Relaxed point defects in Sc2Pd2O7 (Fd-3m)

Each is one defect in a periodic cell, named by the atoms that it adds and removes. Nearby atoms may have rearranged, and its site needn't be the most stable one. Unless it was free, the lattice is the bulk crystal's, which may come from another functional.

One O vacancy (O83Pd24Sc24), relaxed in r2SCAN:
131
Lattice="9.8089 4.9044 -4.9044 -14.7133 -19.6178 4.9044 -19.6178 0 0" pbc="T T T"
O -1.21 3.677 -3.962
O -11.061 3.674 -3.935
O -11.301 1.21 -3.702
O -8.581 1.233 -3.693
O -1.492 1.231 -3.664
O -5.866 1.276 -3.708
O -3.636 3.401 -3.688
O 6.096 3.367 -3.659
O 1.247 1.234 -3.646
O 3.955 1.197 -3.626
O -1.221 -1.206 -3.375
Sc -14.711 -2.504 -2.481
Pd -9.798 -2.461 -2.452
Pd 0 -2.452 -2.459
Pd -12.231 -0.015 -2.481
Sc -7.36 0.018 -2.46
Sc -12.24 -4.939 -2.443
Pd -7.326 -4.876 -2.437
Sc -4.9 -2.433 -2.45
Pd -2.465 0.018 -2.443
Sc 2.473 -0.009 -2.417
O -13.496 -8.564 -1.514
O -3.676 -8.583 -1.504
O -8.563 -3.662 -1.486
O 1.226 -3.685 -1.512
O -13.437 1.211 -1.512
O -3.721 1.249 -1.527
O -10.977 -8.742 -1.395
O -15.913 -1.286 -1.271
O -13.168 -1.259 -1.257
O -1.231 -8.9 -1.199
O -15.966 -8.326 -1.222
O -6.114 -8.299 -1.224
O -18.125 -6.155 -1.25
O -13.774 -6.135 -1.213
O -11.009 -6.086 -1.166
O -8.263 -6.1 -1.193
O -3.953 -6.122 -1.234
O -1.231 -6.14 -1.247
O -15.935 -3.982 -1.246
O -6.119 -3.93 -1.198
O -11.009 -3.409 -1.215
O -1.236 -3.396 -1.243
O -8.857 -1.218 -1.234
O -6.136 -1.205 -1.216
O -3.412 -1.202 -1.202
O 0.939 -1.239 -1.222
O -11.018 0.941 -1.245
O -1.253 0.968 -1.211
O -3.679 -3.675 -0.955
O -18.426 -8.602 -0.915
O -8.541 -8.573 -0.948
O -13.467 -3.694 -0.95
Pd -9.824 -9.776 -0.056
Sc -14.566 -0.104 -0.102
Sc -9.828 -14.7 0.01
Sc -17.159 -12.263 0.002
Sc -7.357 -12.257 -0.004
Pd -12.264 -12.246 -0.015
Pd -19.625 -9.864 0.034
Sc -14.679 -9.812 -0.022
Sc -4.861 -9.846 -0.016
Sc -22.061 -7.379 -0.009
Pd -17.177 -7.363 0.006
Pd -7.327 -7.355 0.016
Sc -12.254 -7.343 -0.015
Sc -19.613 -4.907 -0.019
Pd -14.713 -4.897 0
Pd -4.894 -4.905 0.009
Pd -12.231 -2.468 -0.001
Pd -2.463 -2.458 0.006
Sc -17.158 -2.438 -0.013
Sc -7.348 -2.444 0.022
Pd -9.805 0.002 -0.007
Pd -0.027 -0.014 -0.002
Pd -22.065 -12.409 0.148
Sc -9.806 -4.876 0.052
O -11.047 -11.006 0.908
O -15.95 -6.114 0.943
O -6.104 -6.142 0.956
O -20.781 -11.206 1.072
O -23.305 -15.652 1.207
O -13.485 -15.662 1.227
O -25.483 -13.495 1.234
O -18.453 -13.485 1.224
O -15.671 -13.481 1.22
O -11.305 -13.486 1.224
O -8.58 -13.49 1.229
O -13.486 -11.301 1.218
O -18.342 -10.749 1.241
O -8.625 -10.734 1.203
O -23.275 -8.615 1.218
O -16.206 -8.559 1.243
O -13.485 -8.568 1.219
O -10.77 -8.553 1.176
O -6.396 -8.598 1.221
O -18.393 -6.402 1.223
O -8.562 -6.407 1.241
O -23.276 -5.871 1.21
O -13.487 -5.845 1.233
O -23.304 -11.338 1.253
O -20.567 -8.635 1.255
O -20.786 -15.77 1.386
O -11.04 -15.966 1.543
O -6.157 -11.051 1.484
O -15.922 -11.016 1.511
O -20.832 -6.158 1.478
Pd -22.069 -14.575 2.314
Pd -19.633 -17.109 2.42
Sc -17.163 -14.708 2.447
Pd -14.709 -12.254 2.45
Sc -9.828 -12.271 2.439
Sc -12.264 -9.801 2.434
Pd -7.369 -9.818 2.434
Pd -29.434 -17.2 2.508
Sc -24.488 -17.144 2.455
Sc -14.67 -17.15 2.489
Sc -26.972 -14.723 2.461
Pd -12.262 -14.725 2.464
Pd -24.549 -12.259 2.466
Sc -19.47 -12.159 2.556
O -20.856 -18.074 3.649
O -28.466 -15.967 3.706
O -13.179 -15.955 3.693
O -25.74 -15.948 3.687
O -22.987 -15.923 3.662
O -18.666 -15.912 3.651
O -15.938 -15.932 3.671
O -30.59 -18.237 3.849
O -23.295 -18.384 3.945
O -13.496 -18.419 3.981
